Relaxed structures from a DFT study of Ti-Si divacancy in Ti5Si3 (P63/mcm)

They can include metastable forms and reference structures, such as a clean host or a free molecule. Learned potentials proposed many of the starting structures, and made any amorphous part.

A periodic cell (Si53Ti89), relaxed in r2SCAN:
142
Lattice="0 -12.8936 0 11.1662 -6.4468 0 0 0 15.3351" pbc="T T T"
Ti 7.45 -17.189 0.001
Ti 3.72 -10.738 0.002
Ti 0.003 -8.581 0.023
Ti 7.445 -8.589 -0.001
Ti 3.707 -2.162 0.004
Ti 0.011 -4.29 0.147
Ti 1.868 -6.454 1.241
Si 9.717 -16.805 1.296
Si 5.983 -15.42 1.276
Ti 8.371 -14.501 1.283
Si 2.922 -12.892 1.279
Ti 5.595 -12.889 1.28
Si 10.353 -12.867 1.328
Ti 0.939 -11.275 1.285
Ti 8.362 -11.267 1.287
Si 5.982 -10.36 1.283
Si 2.268 -8.956 1.3
Si 9.711 -8.974 1.301
Ti 4.649 -8.047 1.272
Si 6.638 -6.444 1.284
Ti 9.31 -6.444 1.275
Ti 4.642 -4.836 1.283
Ti 0.926 -1.582 1.263
Si 2.237 -3.919 1.361
Ti 7.447 -17.189 2.555
Ti 3.716 -10.741 2.556
Ti 7.457 -8.601 2.556
Ti 0.013 -8.547 2.566
Ti 3.722 -2.149 2.558
Ti 10.24 -17.737 3.828
Si 8.914 -15.426 3.843
Ti 6.519 -14.505 3.835
Ti 1.848 -12.91 3.834
Si 4.531 -12.891 3.828
Ti 6.519 -11.27 3.832
Si 8.923 -10.356 3.833
Si 1.453 -10.348 3.84
Si 5.173 -8.967 3.825
Ti 2.781 -8.037 3.833
Ti 10.247 -8.048 3.814
Si 8.253 -6.451 3.826
Ti 5.585 -6.44 3.838
Ti 2.84 -4.887 3.84
Si 5.185 -3.915 3.834
Si 1.462 -2.586 3.786
Ti 9.187 -12.913 3.855
Ti 0.061 -4.461 4.894
Ti 3.721 -10.742 5.11
Ti 7.438 -8.599 5.108
Ti 0.02 -8.52 5.095
Ti 7.446 -4.304 5.109
Ti 3.72 -2.148 5.107
Si 9.74 -9.021 6.294
Si 2.245 -3.949 6.321
Si 9.72 -16.809 6.357
Si 5.98 -15.427 6.386
Ti 8.363 -14.509 6.394
Si 2.915 -12.896 6.39
Ti 5.591 -12.897 6.382
Si 10.346 -12.885 6.361
Ti 0.94 -11.274 6.388
Ti 8.36 -11.284 6.39
Si 5.98 -10.367 6.394
Si 2.266 -8.959 6.369
Ti 4.656 -8.049 6.39
Ti 1.857 -6.451 6.435
Si 6.655 -6.451 6.394
Ti 9.335 -6.466 6.37
Ti 4.653 -4.848 6.386
Ti 0.944 -1.634 6.368
Ti 0.001 -4.305 7.62
Ti 7.453 -17.19 7.664
Ti 3.714 -10.743 7.664
Ti 0.002 -8.59 7.651
Ti 7.471 -8.611 7.654
Ti 3.706 -2.165 7.656
Ti 10.236 -17.723 8.935
Si 8.904 -15.415 8.948
Ti 6.51 -14.508 8.941
Ti 1.849 -12.897 8.942
Si 4.52 -12.9 8.934
Ti 9.319 -12.896 8.928
Ti 6.516 -11.292 8.944
Si 1.456 -10.365 8.945
Si 8.912 -10.382 8.944
Si 5.189 -8.977 8.934
Ti 2.795 -8.059 8.938
Ti 10.234 -8.074 8.91
Ti 5.589 -6.451 8.941
Si 8.257 -6.451 8.927
Ti 2.787 -4.832 8.922
Si 5.18 -3.925 8.94
Si 1.448 -2.535 8.934
Si 0.805 -6.442 8.954
Ti 3.723 -10.746 10.221
Ti 0.001 -8.591 10.223
Ti 7.451 -8.6 10.216
Ti 0 -4.298 10.219
Ti 7.448 -4.301 10.22
Ti 3.713 -2.154 10.219
Si 9.71 -16.809 11.505
Si 5.98 -15.422 11.498
Ti 8.371 -14.501 11.502
Si 2.911 -12.895 11.499
Ti 5.576 -12.896 11.5
Si 10.361 -12.887 11.505
Ti 0.931 -11.276 11.503
Ti 8.378 -11.28 11.511
Si 5.988 -10.37 11.502
Si 2.264 -8.97 11.503
Si 9.714 -8.976 11.492
Ti 4.656 -8.062 11.496
Si 6.643 -6.45 11.503
Ti 1.858 -6.445 11.511
Ti 9.311 -6.446 11.493
Ti 4.65 -4.84 11.501
Si 2.256 -3.924 11.505
Ti 0.93 -1.618 11.5
Ti 7.444 -17.187 12.779
Ti 3.72 -10.747 12.778
Ti 11.161 -10.742 12.797
Ti 0.002 -8.583 12.791
Ti 7.454 -8.603 12.779
Ti 3.714 -2.151 12.782
Si 8.249 -6.443 14.049
Ti 10.237 -17.725 14.067
Si 8.904 -15.414 14.058
Ti 6.513 -14.503 14.058
Ti 1.853 -12.895 14.058
Si 4.524 -12.895 14.066
Ti 9.316 -12.889 14.081
Ti 6.521 -11.284 14.063
Si 1.457 -10.363 14.062
Si 8.917 -10.37 14.086
Si 5.181 -8.973 14.052
Ti 2.789 -8.051 14.068
Ti 10.228 -8.058 14.06
Si 0.803 -6.425 14.075
Ti 5.579 -6.446 14.061
Ti 2.785 -4.822 14.078
Si 5.18 -3.921 14.061
Si 1.439 -2.528 14.065

A periodic cell (Si53Ti89), relaxed in r2SCAN:
142
Lattice="0 -12.8936 0 11.1662 -6.4468 0 0 0 15.3351" pbc="T T T"
Ti 7.449 -17.193 0.006
Ti 11.152 -10.75 0.005
Ti 3.716 -10.745 0.003
Ti 0.009 -8.599 0.004
Ti 7.455 -8.601 0.004
Ti 1.877 -6.456 1.16
Si 2.272 -3.924 1.201
Si 9.711 -16.8 1.304
Si 5.977 -15.422 1.265
Ti 8.361 -14.498 1.279
Si 2.91 -12.893 1.283
Ti 5.584 -12.895 1.272
Si 10.359 -12.893 1.274
Ti 0.935 -11.267 1.281
Ti 8.367 -11.286 1.273
Si 5.984 -10.37 1.281
Si 2.269 -8.958 1.309
Si 9.718 -8.981 1.303
Ti 4.657 -8.056 1.28
Si 6.648 -6.452 1.284
Ti 9.316 -6.444 1.281
Ti 4.648 -4.863 1.261
Ti 0.934 -1.62 1.294
Ti 0.048 -4.331 2.541
Ti 3.692 -2.168 2.542
Ti 3.721 -10.742 2.556
Ti 7.448 -8.605 2.559
Ti 0.014 -8.529 2.557
Ti 7.418 -4.286 2.562
Ti 10.243 -17.721 3.833
Si 8.916 -15.412 3.832
Ti 6.514 -14.516 3.832
Ti 1.843 -12.868 3.832
Si 4.519 -12.908 3.832
Ti 9.332 -12.892 3.832
Ti 6.534 -11.303 3.833
Si 8.942 -10.375 3.833
Si 1.464 -10.314 3.833
Si 5.182 -8.985 3.832
Ti 2.823 -8.011 3.832
Ti 10.229 -8.045 3.832
Ti 5.584 -6.464 3.833
Si 8.24 -6.439 3.832
Si 5.093 -3.945 3.833
Si 1.43 -2.492 3.833
Ti 3.721 -10.742 5.109
Ti 7.448 -8.605 5.106
Ti 0.014 -8.53 5.108
Ti 0.048 -4.331 5.124
Ti 7.418 -4.286 5.103
Ti 3.692 -2.168 5.123
Si 9.711 -16.8 6.361
Si 5.977 -15.422 6.4
Ti 8.361 -14.498 6.386
Si 2.91 -12.893 6.382
Ti 5.584 -12.895 6.392
Si 10.359 -12.893 6.391
Ti 0.935 -11.267 6.384
Ti 8.367 -11.287 6.393
Si 5.984 -10.37 6.384
Si 2.269 -8.958 6.356
Si 9.718 -8.982 6.361
Ti 4.657 -8.056 6.385
Si 6.648 -6.452 6.381
Ti 9.315 -6.444 6.384
Ti 4.647 -4.863 6.404
Ti 0.934 -1.62 6.371
Ti 1.877 -6.456 6.506
Si 2.272 -3.924 6.464
Ti 7.449 -17.193 7.659
Ti 3.728 -15.031 7.673
Ti 11.152 -10.75 7.66
Ti 3.716 -10.745 7.662
Ti 0.009 -8.599 7.661
Ti 7.455 -8.601 7.662
Ti 10.235 -17.727 8.932
Si 8.903 -15.419 8.94
Ti 6.516 -14.5 8.945
Ti 1.856 -12.901 8.946
Si 4.527 -12.89 8.95
Ti 9.309 -12.894 8.936
Ti 6.514 -11.283 8.941
Si 1.458 -10.373 8.945
Si 5.183 -8.975 8.938
Ti 2.79 -8.065 8.941
Ti 10.24 -8.063 8.94
Ti 5.584 -6.449 8.943
Si 8.252 -6.448 8.937
Si 5.184 -3.92 8.94
Si 1.464 -2.542 8.923
Si 8.901 -10.37 8.951
Si 0.803 -6.45 8.975
Ti 2.795 -4.846 8.986
Ti 7.446 -17.191 10.22
Ti 11.162 -15.05 10.221
Ti 3.722 -10.745 10.222
Ti 7.444 -8.595 10.221
Ti -0.001 -4.294 10.224
Ti 3.72 -2.151 10.224
Si 9.707 -16.82 11.5
Si 5.988 -15.419 11.5
Ti 8.376 -14.508 11.5
Si 2.916 -12.894 11.5
Ti 5.583 -12.892 11.5
Si 10.36 -12.895 11.5
Ti 0.93 -11.284 11.5
Ti 8.372 -11.285 11.5
Si 5.985 -10.365 11.5
Si 2.261 -8.976 11.5
Si 9.707 -8.973 11.5
Ti 4.65 -8.057 11.5
Ti 1.863 -6.448 11.5
Si 6.639 -6.446 11.5
Ti 9.304 -6.449 11.5
Ti 4.654 -4.833 11.5
Si 2.263 -3.921 11.5
Ti 0.928 -1.611 11.5
Ti 7.446 -17.191 12.781
Ti 11.162 -15.05 12.778
Ti 3.722 -10.745 12.778
Ti 7.445 -8.595 12.779
Ti -0.001 -4.294 12.776
Ti 3.72 -2.151 12.776
Si 8.901 -10.371 14.049
Si 0.803 -6.45 14.026
Ti 2.795 -4.846 14.014
Ti 10.235 -17.727 14.068
Si 8.903 -15.419 14.06
Ti 6.516 -14.5 14.055
Ti 1.857 -12.901 14.054
Si 4.527 -12.89 14.05
Ti 9.309 -12.894 14.064
Ti 6.514 -11.283 14.059
Si 1.458 -10.373 14.055
Si 5.183 -8.975 14.062
Ti 2.79 -8.065 14.059
Ti 10.24 -8.063 14.06
Ti 5.584 -6.449 14.057
Si 8.252 -6.448 14.063
Si 5.184 -3.92 14.06
Si 1.464 -2.542 14.077
Ti 3.728 -15.031 15.327

A periodic cell (Si53Ti89), relaxed in r2SCAN:
142
Lattice="0 -12.8936 0 11.1662 -6.4468 0 0 0 15.3351" pbc="T T T"
Ti 3.745 -15.031 0.015
Ti 11.145 -10.758 0.015
Ti 3.713 -10.747 0.012
Ti 0.009 -8.602 0.01
Ti 7.451 -8.588 0.012
Ti 7.446 -4.309 0.01
Ti 1.891 -6.43 1.215
Ti 4.624 -4.852 1.215
Si 2.249 -3.894 1.159
Si 9.704 -16.807 1.314
Si 5.989 -15.419 1.285
Ti 8.367 -14.491 1.269
Si 2.928 -12.91 1.323
Ti 5.601 -12.89 1.274
Si 10.36 -12.896 1.285
Ti 0.939 -11.272 1.289
Ti 8.363 -11.295 1.274
Si 5.988 -10.371 1.271
Si 9.717 -8.99 1.323
Si 2.265 -8.945 1.323
Ti 4.664 -8.077 1.255
Si 6.615 -6.433 1.323
Ti 9.293 -6.449 1.289
Ti 0.945 -1.636 1.323
Ti 7.392 -17.158 2.561
Ti 11.163 -14.98 2.561
Ti 3.73 -10.735 2.56
Ti 7.432 -8.597 2.56
Ti 0.073 -4.369 2.566
Ti 3.748 -2.248 2.566
Ti 10.233 -17.723 3.832
Si 8.903 -15.42 3.832
Ti 6.542 -14.472 3.832
Ti 1.846 -12.874 3.832
Si 4.511 -12.927 3.832
Ti 9.262 -12.901 3.832
Ti 6.508 -11.272 3.832
Si 8.94 -10.369 3.832
Si 1.469 -10.302 3.832
Si 5.147 -8.915 3.832
Ti 10.226 -8.036 3.832
Ti 2.781 -7.889 3.832
Ti 5.441 -6.353 3.832
Si 8.188 -6.423 3.832
Si 2.794 -4.839 3.832
Si 1.446 -2.504 3.832
Ti 7.392 -17.158 5.103
Ti 11.163 -14.98 5.103
Ti 3.73 -10.735 5.104
Ti 7.432 -8.597 5.104
Ti 0.073 -4.369 5.098
Ti 3.748 -2.248 5.098
Si 2.928 -12.909 6.341
Si 9.717 -8.99 6.341
Si 2.264 -8.945 6.341
Si 6.615 -6.433 6.341
Ti 0.945 -1.636 6.341
Si 9.704 -16.807 6.35
Si 5.989 -15.419 6.378
Ti 8.367 -14.491 6.394
Ti 5.601 -12.89 6.39
Si 10.36 -12.895 6.378
Ti 0.938 -11.272 6.375
Ti 8.363 -11.295 6.39
Si 5.988 -10.371 6.393
Ti 4.664 -8.077 6.409
Ti 1.891 -6.43 6.448
Ti 9.293 -6.448 6.375
Ti 4.624 -4.852 6.448
Si 2.249 -3.894 6.505
Ti 3.745 -15.031 7.649
Ti 11.145 -10.758 7.649
Ti 3.713 -10.747 7.652
Ti 0.009 -8.602 7.654
Ti 7.451 -8.588 7.652
Ti 7.446 -4.309 7.654
Ti 10.234 -17.726 8.925
Si 8.902 -15.418 8.939
Ti 6.51 -14.511 8.931
Ti 1.862 -12.907 8.933
Si 4.529 -12.894 8.946
Ti 9.313 -12.893 8.931
Ti 6.516 -11.285 8.941
Si 1.458 -10.377 8.94
Si 8.902 -10.369 8.946
Si 5.183 -8.977 8.942
Ti 2.792 -8.068 8.937
Ti 10.247 -8.065 8.933
Ti 5.591 -6.452 8.937
Si 8.258 -6.451 8.94
Si 1.474 -2.552 8.888
Si 0.807 -6.453 8.957
Ti 2.803 -4.854 8.969
Si 5.186 -3.925 8.957
Ti 7.452 -17.193 10.218
Ti 11.165 -15.05 10.218
Ti 3.723 -10.749 10.219
Ti 7.448 -8.598 10.219
Ti 0.008 -4.293 10.218
Ti 3.715 -2.153 10.218
Si 9.711 -16.82 11.499
Si 5.987 -15.421 11.499
Ti 8.377 -14.508 11.499
Si 2.917 -12.899 11.499
Ti 5.584 -12.896 11.499
Si 10.363 -12.895 11.499
Ti 0.933 -11.287 11.499
Ti 8.377 -11.284 11.499
Si 5.987 -10.369 11.499
Si 2.264 -8.979 11.499
Si 9.713 -8.975 11.499
Ti 4.654 -8.061 11.499
Ti 1.863 -6.453 11.499
Ti 9.309 -6.451 11.499
Si 6.645 -6.449 11.499
Ti 4.657 -4.839 11.499
Si 2.269 -3.929 11.499
Ti 0.936 -1.621 11.499
Ti 7.452 -17.193 12.781
Ti 11.165 -15.05 12.781
Ti 3.723 -10.749 12.78
Ti 7.448 -8.598 12.78
Ti 0.008 -4.293 12.78
Ti 3.715 -2.153 12.78
Si 0.807 -6.453 14.042
Ti 2.803 -4.854 14.03
Si 5.186 -3.925 14.042
Ti 10.235 -17.726 14.073
Si 8.902 -15.418 14.06
Ti 6.51 -14.511 14.068
Ti 1.862 -12.907 14.066
Si 4.529 -12.894 14.053
Ti 9.313 -12.893 14.068
Ti 6.516 -11.285 14.058
Si 1.458 -10.377 14.059
Si 8.902 -10.369 14.053
Si 5.183 -8.977 14.057
Ti 2.793 -8.068 14.061
Ti 10.248 -8.066 14.066
Ti 5.592 -6.452 14.061
Si 8.259 -6.451 14.059
Si 1.474 -2.552 14.111

A periodic cell (Si53Ti89), relaxed in r2SCAN:
142
Lattice="0 -12.8936 0 11.1662 -6.4468 0 0 0 15.3351" pbc="T T T"
Ti 7.448 -8.589 0
Ti 7.448 -4.304 -0.001
Ti 0.024 -8.588 0.165
Ti 0.024 -4.306 0.165
Ti 2.059 -6.447 1.144
Si 9.717 -16.813 1.312
Si 5.993 -15.418 1.279
Ti 8.377 -14.534 1.297
Si 2.937 -12.894 1.277
Ti 5.619 -12.894 1.282
Si 10.336 -12.894 1.304
Ti 0.935 -11.319 1.256
Ti 8.377 -11.254 1.296
Si 5.993 -10.369 1.279
Si 2.255 -8.991 1.345
Si 9.717 -8.975 1.312
Ti 4.658 -8.076 1.267
Si 6.631 -6.447 1.282
Ti 9.301 -6.447 1.279
Ti 4.658 -4.817 1.268
Si 2.254 -3.903 1.347
Ti 0.935 -1.575 1.256
Ti 3.722 -10.743 2.553
Ti 7.444 -8.588 2.558
Ti 7.444 -4.306 2.558
Ti 3.722 -2.151 2.553
Ti 0.586 -6.439 3.486
Si 1.456 -10.342 3.748
Si 1.456 -2.552 3.747
Ti 10.246 -17.759 3.835
Si 8.896 -15.459 3.83
Ti 6.507 -14.525 3.836
Ti 1.866 -12.893 3.822
Si 4.529 -12.893 3.831
Ti 6.508 -11.262 3.836
Si 8.897 -10.329 3.83
Si 5.169 -8.969 3.837
Ti 2.801 -7.984 3.83
Ti 10.245 -8.028 3.836
Ti 5.59 -6.447 3.84
Si 8.252 -6.447 3.837
Ti 2.802 -4.908 3.832
Si 5.17 -3.925 3.838
Ti 9.029 -12.894 3.883
Ti 0 -8.63 4.967
Ti 0.001 -4.26 4.971
Ti 3.703 -10.741 5.111
Ti 7.424 -8.583 5.122
Ti 7.424 -4.311 5.122
Ti 3.702 -2.153 5.111
Si 10.384 -12.893 6.164
Ti 1.831 -6.446 6.298
Si 9.713 -16.803 6.362
Si 5.973 -15.426 6.396
Ti 8.359 -14.502 6.405
Si 2.91 -12.893 6.39
Ti 5.593 -12.893 6.38
Ti 0.928 -11.276 6.357
Ti 8.359 -11.284 6.406
Si 5.973 -10.361 6.397
Si 2.246 -8.963 6.385
Si 9.712 -8.982 6.364
Ti 4.641 -8.046 6.4
Si 6.636 -6.447 6.411
Ti 9.315 -6.446 6.396
Ti 4.641 -4.847 6.401
Si 2.247 -3.93 6.387
Ti 0.928 -1.617 6.357
Ti 11.138 -15.005 7.631
Ti 11.138 -10.782 7.633
Ti 7.451 -17.185 7.673
Ti 3.71 -10.739 7.662
Ti 7.45 -8.602 7.673
Ti 3.71 -2.154 7.662
Ti 10.23 -17.717 8.934
Si 8.904 -15.408 8.95
Ti 6.51 -14.497 8.948
Ti 1.84 -12.893 8.94
Si 4.513 -12.893 8.939
Ti 9.321 -12.893 8.92
Ti 6.51 -11.29 8.948
Si 1.444 -10.352 8.92
Si 5.181 -8.974 8.946
Ti 2.793 -8.06 8.941
Ti 10.23 -8.069 8.935
Si 0.816 -6.447 8.938
Si 8.253 -6.447 8.947
Ti 2.793 -4.834 8.942
Si 5.181 -3.919 8.946
Si 1.444 -2.541 8.92
Si 8.904 -10.378 8.95
Ti 5.585 -6.447 8.955
Ti 7.448 -17.188 10.229
Ti 3.711 -10.74 10.22
Ti 0.001 -8.584 10.22
Ti 7.448 -8.599 10.229
Ti 0.001 -4.309 10.22
Ti 3.711 -2.153 10.22
Si 9.718 -16.804 11.504
Si 5.984 -15.417 11.504
Ti 8.378 -14.501 11.513
Si 2.908 -12.893 11.493
Ti 5.573 -12.894 11.497
Si 10.365 -12.894 11.518
Ti 0.931 -11.271 11.506
Ti 8.378 -11.286 11.514
Si 5.984 -10.37 11.504
Si 2.259 -8.966 11.503
Si 9.718 -8.983 11.504
Ti 4.655 -8.057 11.502
Ti 1.856 -6.447 11.515
Si 6.648 -6.447 11.516
Ti 9.319 -6.447 11.497
Ti 4.655 -4.837 11.502
Si 2.259 -3.928 11.504
Ti 0.931 -1.622 11.507
Ti 7.457 -17.179 12.784
Ti 3.714 -10.746 12.776
Ti 0.005 -8.588 12.807
Ti 7.457 -8.608 12.784
Ti 0.005 -4.305 12.807
Ti 3.714 -2.148 12.777
Si 5.186 -8.978 14.048
Si 8.245 -6.447 14.043
Si 5.186 -3.916 14.049
Ti 10.234 -17.733 14.068
Si 8.928 -15.418 14.091
Ti 6.53 -14.501 14.062
Ti 1.859 -12.894 14.053
Si 4.536 -12.894 14.056
Ti 9.335 -12.894 14.098
Ti 6.53 -11.286 14.062
Si 1.446 -10.363 14.076
Si 8.928 -10.369 14.092
Ti 2.789 -8.07 14.069
Ti 10.234 -8.055 14.068
Si 0.805 -6.447 14.093
Ti 5.565 -6.447 14.067
Ti 2.789 -4.824 14.07
Si 1.446 -2.531 14.075
Ti 3.73 -15.041 15.33
Ti 3.73 -10.747 15.329

A periodic cell (Si53Ti89), relaxed in r2SCAN:
142
Lattice="0 -12.8936 0 11.1662 -6.4468 0 0 0 15.3351" pbc="T T T"
Ti 11.164 -15.031 0.015
Ti 0.007 -4.294 0.139
Ti 1.863 -6.458 1.234
Si 9.713 -16.808 1.288
Si 5.979 -15.424 1.268
Ti 8.366 -14.504 1.275
Si 2.918 -12.896 1.27
Ti 5.59 -12.893 1.272
Si 10.349 -12.87 1.321
Ti 0.935 -11.278 1.277
Ti 8.358 -11.27 1.279
Si 5.977 -10.364 1.275
Si 2.264 -8.959 1.291
Si 9.707 -8.978 1.292
Ti 4.644 -8.05 1.264
Si 6.634 -6.448 1.276
Ti 9.305 -6.448 1.267
Ti 4.638 -4.84 1.275
Ti 0.922 -1.585 1.255
Si 2.232 -3.923 1.353
Ti 3.711 -10.745 2.548
Ti 7.452 -8.605 2.548
Ti 7.442 -4.299 2.547
Ti 3.717 -2.152 2.55
Ti 0.009 -8.55 2.558
Ti 10.235 -17.74 3.82
Si 8.909 -15.43 3.834
Ti 6.514 -14.509 3.827
Ti 1.843 -12.914 3.826
Si 4.526 -12.894 3.82
Ti 9.182 -12.917 3.847
Ti 6.515 -11.274 3.824
Si 1.449 -10.351 3.832
Si 8.918 -10.36 3.826
Si 5.168 -8.971 3.817
Ti 10.242 -8.052 3.806
Ti 2.776 -8.04 3.825
Si 8.248 -6.455 3.818
Ti 5.58 -6.444 3.83
Ti 2.834 -4.891 3.831
Si 5.18 -3.918 3.826
Si 1.457 -2.59 3.779
Ti 0.056 -4.465 4.885
Ti 3.716 -10.746 5.102
Ti 7.434 -8.603 5.1
Ti 0.015 -8.524 5.086
Ti 7.441 -4.307 5.101
Ti 3.715 -2.151 5.099
Si 9.715 -16.813 6.349
Si 9.735 -9.025 6.285
Si 2.24 -3.952 6.312
Si 5.975 -15.431 6.378
Ti 8.358 -14.513 6.386
Si 2.91 -12.899 6.382
Ti 5.585 -12.901 6.374
Si 10.341 -12.889 6.352
Ti 0.934 -11.278 6.38
Ti 8.355 -11.288 6.382
Si 5.975 -10.371 6.386
Si 2.261 -8.962 6.361
Ti 4.651 -8.053 6.382
Ti 1.852 -6.455 6.426
Si 6.65 -6.454 6.386
Ti 9.33 -6.47 6.362
Ti 4.648 -4.851 6.379
Ti 0.94 -1.638 6.361
Ti 11.163 -15.04 7.643
Ti 11.162 -10.755 7.612
Ti 7.466 -8.614 7.646
Ti 3.701 -2.169 7.648
Ti 3.71 -10.746 7.656
Ti 7.448 -4.3 7.655
Ti 10.232 -17.727 8.927
Si 8.899 -15.419 8.94
Ti 6.505 -14.512 8.933
Ti 1.845 -12.901 8.934
Si 4.515 -12.904 8.926
Ti 9.314 -12.9 8.919
Ti 6.511 -11.295 8.936
Si 1.451 -10.369 8.937
Si 8.907 -10.386 8.936
Si 5.184 -8.98 8.927
Ti 2.79 -8.063 8.93
Ti 10.229 -8.078 8.902
Ti 5.584 -6.454 8.934
Si 8.253 -6.455 8.92
Si 0.801 -6.445 8.945
Ti 2.782 -4.835 8.914
Si 5.176 -3.928 8.932
Si 1.443 -2.538 8.925
Ti 11.162 -15.042 10.214
Ti 3.718 -10.75 10.213
Ti 11.162 -10.748 10.211
Ti 7.447 -8.604 10.208
Ti 7.443 -4.305 10.212
Ti 3.708 -2.158 10.211
Si 9.706 -16.812 11.497
Si 5.976 -15.425 11.489
Ti 8.366 -14.505 11.493
Si 2.906 -12.899 11.491
Ti 5.571 -12.9 11.492
Si 10.356 -12.891 11.496
Ti 0.926 -11.279 11.495
Ti 8.374 -11.284 11.503
Si 5.984 -10.374 11.494
Si 2.259 -8.974 11.495
Si 9.71 -8.98 11.484
Ti 4.651 -8.065 11.488
Si 6.638 -6.454 11.495
Ti 1.853 -6.449 11.502
Ti 9.306 -6.449 11.485
Ti 4.645 -4.844 11.493
Si 2.251 -3.928 11.496
Ti 0.926 -1.622 11.492
Ti 11.164 -15.034 12.783
Ti 3.716 -10.751 12.77
Ti 11.156 -10.746 12.789
Ti 7.449 -8.607 12.772
Ti 7.439 -4.297 12.771
Ti 3.71 -2.155 12.774
Ti 6.509 -14.507 14.049
Ti 1.849 -12.898 14.05
Si 5.177 -8.976 14.044
Si 8.244 -6.446 14.041
Ti 10.232 -17.729 14.06
Si 8.899 -15.418 14.05
Si 4.52 -12.899 14.057
Ti 9.311 -12.893 14.073
Ti 6.516 -11.288 14.054
Si 1.452 -10.366 14.054
Si 8.913 -10.374 14.079
Ti 2.784 -8.054 14.06
Ti 10.224 -8.062 14.052
Ti 5.575 -6.45 14.053
Si 0.798 -6.428 14.067
Ti 2.781 -4.826 14.07
Si 5.175 -3.925 14.053
Si 1.435 -2.532 14.057
Ti 3.715 -10.742 15.329
Ti 7.44 -8.593 15.326
Ti 7.445 -4.3 15.328
Ti 3.702 -2.166 15.331

A periodic cell (Si53Ti89), relaxed in r2SCAN:
142
Lattice="0 -12.8936 0 11.1662 -6.4468 0 0 0 15.3351" pbc="T T T"
Ti 7.457 -17.195 0.003
Ti 3.718 -10.748 0.003
Ti 0.005 -8.595 0.016
Ti 7.474 -8.616 0.012
Ti 0.005 -4.31 0.046
Ti 3.71 -2.17 0.011
Ti 1.861 -6.456 1.231
Si 9.723 -16.814 1.309
Si 5.983 -15.433 1.28
Ti 8.366 -14.515 1.272
Si 2.918 -12.901 1.276
Ti 5.594 -12.903 1.285
Si 10.35 -12.891 1.306
Ti 0.943 -11.28 1.279
Ti 8.364 -11.289 1.277
Si 5.983 -10.373 1.273
Si 2.269 -8.964 1.297
Ti 4.66 -8.055 1.277
Si 6.659 -6.456 1.272
Ti 9.338 -6.471 1.296
Ti 4.656 -4.853 1.28
Si 2.249 -3.954 1.345
Ti 0.948 -1.639 1.298
Si 9.743 -9.027 1.373
Ti 3.724 -10.748 2.556
Ti 7.442 -8.605 2.559
Ti 0.024 -8.526 2.572
Ti 7.449 -4.309 2.557
Ti 3.723 -2.154 2.56
Ti 0.064 -4.466 2.772
Ti 10.243 -17.742 3.839
Si 8.918 -15.431 3.823
Ti 6.523 -14.511 3.831
Ti 1.851 -12.915 3.833
Si 4.534 -12.896 3.838
Ti 9.192 -12.918 3.811
Ti 6.523 -11.276 3.834
Si 1.457 -10.353 3.827
Si 8.927 -10.361 3.834
Si 5.177 -8.973 3.841
Ti 2.785 -8.043 3.833
Si 8.256 -6.457 3.84
Ti 5.589 -6.446 3.828
Ti 2.843 -4.892 3.826
Si 5.189 -3.92 3.833
Ti 10.25 -8.053 3.852
Si 1.466 -2.591 3.88
Ti 3.72 -10.747 5.11
Ti 0.017 -8.553 5.1
Ti 7.46 -8.607 5.11
Ti 7.451 -4.301 5.111
Ti 3.726 -2.154 5.108
Si 10.357 -12.873 6.338
Si 2.24 -3.925 6.305
Si 9.721 -16.81 6.371
Si 5.987 -15.425 6.391
Ti 8.375 -14.506 6.383
Si 2.926 -12.898 6.388
Ti 5.599 -12.895 6.386
Ti 0.943 -11.28 6.382
Ti 8.366 -11.273 6.38
Si 5.986 -10.366 6.383
Si 2.272 -8.961 6.367
Si 9.715 -8.98 6.366
Ti 4.653 -8.052 6.394
Ti 1.872 -6.46 6.426
Si 6.642 -6.449 6.382
Ti 9.313 -6.45 6.391
Ti 4.645 -4.842 6.383
Ti 0.93 -1.587 6.403
Ti 0.015 -4.296 7.52
Ti 0.006 -8.587 7.643
Ti 7.453 -17.195 7.666
Ti 3.723 -10.743 7.664
Ti 7.448 -8.595 7.667
Ti 3.71 -2.167 7.662
Ti 10.24 -17.731 8.934
Si 8.908 -15.419 8.943
Ti 6.517 -14.508 8.944
Ti 1.857 -12.9 8.944
Si 4.528 -12.901 8.936
Ti 9.319 -12.895 8.921
Ti 6.524 -11.29 8.939
Si 1.46 -10.368 8.94
Si 8.921 -10.376 8.915
Si 5.185 -8.978 8.949
Ti 2.792 -8.056 8.933
Ti 10.232 -8.063 8.941
Ti 5.583 -6.452 8.94
Si 0.806 -6.43 8.926
Ti 2.789 -4.828 8.924
Si 5.183 -3.926 8.941
Si 1.443 -2.534 8.937
Si 8.252 -6.448 8.952
Ti 3.724 -10.753 10.223
Ti 11.164 -10.748 10.204
Ti 0.006 -8.589 10.211
Ti 7.457 -8.608 10.222
Ti 7.447 -4.299 10.222
Ti 3.718 -2.157 10.219
Si 9.714 -16.814 11.497
Si 5.984 -15.427 11.504
Ti 8.375 -14.506 11.5
Si 2.915 -12.901 11.503
Ti 5.58 -12.901 11.502
Si 10.364 -12.892 11.497
Ti 0.934 -11.281 11.499
Ti 8.382 -11.286 11.49
Si 5.992 -10.376 11.5
Si 2.267 -8.976 11.498
Si 9.718 -8.982 11.51
Ti 4.659 -8.067 11.505
Ti 1.861 -6.451 11.491
Si 6.646 -6.456 11.498
Ti 9.314 -6.451 11.509
Ti 4.653 -4.845 11.501
Si 2.259 -3.929 11.497
Ti 0.934 -1.623 11.501
Ti 3.726 -10.752 12.78
Ti 0.005 -8.597 12.779
Ti 7.455 -8.605 12.785
Ti 0.004 -4.303 12.783
Ti 7.451 -4.307 12.781
Ti 3.716 -2.159 12.783
Si 0.809 -6.447 14.048
Ti 10.24 -17.729 14.066
Si 8.907 -15.421 14.053
Ti 6.513 -14.514 14.061
Ti 1.853 -12.903 14.06
Si 4.523 -12.905 14.067
Ti 9.322 -12.901 14.074
Ti 6.519 -11.297 14.057
Si 1.46 -10.37 14.057
Si 8.915 -10.387 14.057
Si 5.193 -8.982 14.067
Ti 2.798 -8.064 14.063
Ti 10.238 -8.079 14.091
Ti 5.592 -6.456 14.06
Si 8.261 -6.457 14.074
Ti 2.791 -4.837 14.08
Si 5.184 -3.93 14.061
Si 1.452 -2.54 14.068
